Relaxed surfaces of Ga3AsSe3 (Cm)

Miller indices refer to the conventional cell with roughly a = 12.9 Å, b = 3.9 Å, c = 6.7 Å, beta = 100.0°. A slab's termination, or an adsorbate's site, needn't be the most stable one. Unless it was free, the lattice is the bulk crystal's, which may come from another functional.

A (010) slab (6 As, 18 Ga and 18 Se atoms), relaxed in r2SCAN+rVV10 with the first 14 atoms held:
42
Lattice="6.7871 0 0 -2.0753 12.8082 0 0 0 23.6406" pbc="T T F"
Se 0.153 2.296 10.85
Ga 4.699 2.926 10.85
As 4.635 5.383 10.85
Ga 2.384 6.287 10.85
Se 2.245 8.7 10.85
Se 0.165 11.765 10.85
Ga 4.689 12.772 10.85
Se 3.283 2.296 12.79
Se 1.203 5.361 12.79
Ga 5.726 6.368 12.79
Se -0.884 8.701 12.79
Ga 3.662 9.33 12.79
As 3.598 11.788 12.79
Ga 1.346 12.691 12.79
Se 6.438 2.024 6.135
As 4.801 5.471 6.688
Se 0.221 12.024 6.828
Se 2.292 8.646 6.958
Ga 0.195 0.091 7.3
Ga 4.812 3.17 7.335
Ga 2.74 6.431 7.409
Ga 5.721 6.357 8.829
Se -0.878 8.695 8.848
Ga 3.647 9.271 8.829
Ga 1.286 12.632 8.844
Se 3.279 2.282 8.949
Se 1.21 5.302 8.928
As 3.553 11.765 8.91
As 4.591 5.361 14.73
Se 2.241 8.686 14.691
Se 0.172 11.706 14.712
Se 0.16 2.29 14.793
Ga 4.685 2.867 14.812
Ga 2.324 6.228 14.796
Ga 4.683 12.761 14.812
Ga 3.777 0.027 16.232
Ga -0.843 6.495 16.341
Ga 3.774 9.574 16.305
Se 3.329 2.242 16.683
Se 1.259 5.62 16.813
As 3.763 11.875 16.952
Se 5.4 8.428 17.506

A (001) slab (4 As, 12 Ga and 12 Se atoms), relaxed in r2SCAN+rVV10 with the first 10 atoms held:
28
Lattice="6.7715 0 0 -2.2235 7.4351 0 0 0 27.3395" pbc="T T F"
Se 2.37 0.709 12.356
Se 1.259 4.426 12.356
Ga 1.119 2.36 13.67
Ga 0.008 6.077 13.67
Se 5.587 1.671 13.919
Se 4.475 5.388 13.919
Ga 4.653 3.416 15.418
Ga 3.541 7.134 15.418
As 2.319 2.718 15.748
As 1.207 6.436 15.748
Se 4.47 1.372 6.723
Se 3.362 5.038 6.989
Ga 2.143 6.912 8.065
Ga 3.341 2.773 8.252
As 1.032 2.302 8.616
Ga 4.563 5.403 9.012
As 0.108 6.109 9.139
Ga 1.155 0.521 10.183
Ga 0.23 3.917 10.164
Se 3.378 7.063 10.334
Se 4.57 3.396 10.385
Ga 2.185 0.639 17.056
Ga 1.249 4.406 17.111
Se 6.687 0.218 17.503
Se -1.211 4.088 17.495
Ga 3.704 2.981 18.748
Se 3.435 0.757 19.126
Se 2.237 4.7 19.239

A (20-1) slab (3 As, 9 Ga and 9 Se atoms), relaxed in r2SCAN+rVV10 with the first 7 atoms held:
21
Lattice="3.8802 0 0 1.9401 8.6063 0 0 0 28.1891" pbc="T T F"
Se 3.88 4.704 12.02
Ga 1.94 3.29 12.653
Se 1.94 7.886 13.476
Ga 3.88 6.408 13.736
Se 1.94 2.261 14.742
As 3.88 5.576 16.015
Ga 1.94 4.115 16.169
Se 1.94 0.584 6.93
Ga 1.94 8.179 7.937
Se 3.88 3.77 8.047
Ga 1.94 2.592 8.725
Se 1.94 6.782 9.717
As 1.94 1.533 10.924
Ga 3.88 0.089 11.169
Se 3.88 0.188 17.073
Ga 3.88 7.373 17.701
Se 1.94 3.375 18.502
Ga 3.88 1.888 18.855
Se 3.88 6.409 19.827
Ga 3.88 8.556 20.749
As 3.88 1.311 21.209

A (310) slab (4 As, 12 Ga and 12 Se atoms), relaxed in r2SCAN+rVV10 with the first 11 atoms held:
28
Lattice="6.7871 0 0 -1.0377 8.6539 0 0 0 26.2365" pbc="T T F"
As 3.598 4.809 11.293
Ga 1.346 5.477 11.9
Se 4.865 8.568 12.088
Ga 3.662 0.38 12.511
Se 0.165 3.487 12.713
Ga 4.689 4.232 13.391
Se 1.208 7.263 13.524
As 3.598 2.199 14.164
Ga 1.346 2.867 14.772
Se 4.865 5.958 14.959
Ga 2.624 6.424 15.383
Se 1.292 0.39 7.133
Ga 5.925 0.539 8.044
As 3.615 7.2 8.224
Se 5.405 2.827 8.359
Ga 1.444 8.029 8.907
Ga 3.77 2.809 9.947
Se 0.189 6.09 9.856
Ga 4.671 6.877 10.397
Se 2.242 1.142 10.669
Se 0.153 0.813 15.478
Ga 4.656 1.422 16.286
Se 1.175 4.671 16.393
Ga 1.679 0.471 17.341
As 2.708 7.99 17.273
Se 4.864 3.252 17.849
Ga 2.587 3.394 17.888
Se 1.22 1.949 19.111
